Crystal record: Ag4BiSb3O4S4 (I4mm)

This crystal was derived from AgBiOS (P4/nmm; itself a constructed crystal) by replacing 75% of the Bi by Sb in an ordered pattern.

HSE06+D3: hybrid DFT (VASP), gave the structure
r2SCAN+D3(BJ): meta-GGA DFT (VASP), relaxed for itself

Computing times, on virtual CPUs of a shared Intel Xeon server
Method | k-points | One run
HSE06+D3 (VASP) | 3×3×3 | 9.3 min on 16 CPUs
r2SCAN+D3(BJ) (VASP) | 5×5×5 | 4.4 min on 2 CPUs
OFR2 (VASP) | 5×5×5 | 2.7 min on 2 CPUs
One run is the wall time to compute the 16-atom cell from scratch, at fixed geometry with those k-points, plus any analysis of its bands, orbitals and charges, which differs between methods. Semilocal runs correct the energies, forces and stresses of HSE06+D3 (VASP) for a coarse k-mesh, and a single run's time leaves them out.

A machine-learned potential finds that this structure, once disturbed, distorts and gains at least 16 meV per atom. Spin-orbit coupling is left out of the properties listed below, though the crystal holds Bi and Sb. The formation energy's elemental references include the S8 molecule. HSE06+D3 (VASP): In tests on layered crystals, this functional mostly had a layer's own lattice within 1%, but put the layers 2 to 3% too far apart. The HSE06+D3 k-mesh is coarse, which can put its gap about 0.05 eV off.

Method | Band gap (eV) | Formation energy (eV/atom) | Volume per atom (Å³) | Harmonic-mean electron mass (m_e)
HSE06+D3 | 1.03 | n/a | 16.68 | n/a
r2SCAN+D3(BJ) | 0.60 | −0.699 | 16.82 | 0.267

In HSE06+D3 the gap is indirect. OFR2 typically makes a semiconductor's gap 1.0 eV too narrow. OFR2 in the program VASP disagrees on the band gap, giving 0.31 eV. Rev-vdW-DF2 in the program VASP disagrees on the band gap, giving 0.31 eV.

At 0 K, the machine-learned potential SevenNet-l3i5+D3(BJ) finds it unstable, with imaginary vibration at the zone centre (down to 74i cm⁻¹).

The crystal is tetragonal (I4mm). Its primitive cell in extended XYZ format, in Å:
16
Lattice="-3.8482 3.8482 0 -3.8482 -3.8482 0 3.8482 0 9.0135" pbc="T T T"
O 0 0.046 4.473
O -3.848 -0.046 4.473
O -1.97 -1.924 4.473
O -1.878 1.924 4.473
S 1.924 0 7.17
S -1.924 0 7.17
S -3.848 -1.924 1.789
S -3.848 1.924 1.853
Ag 0 -0.008 0.024
Ag -3.848 0.008 0.024
Ag -1.916 -1.924 0.024
Ag -1.932 1.924 0.024
Sb -5.772 0 3.322
Sb -1.924 0 3.322
Sb 0 1.924 5.598
Bi 0 -1.924 5.868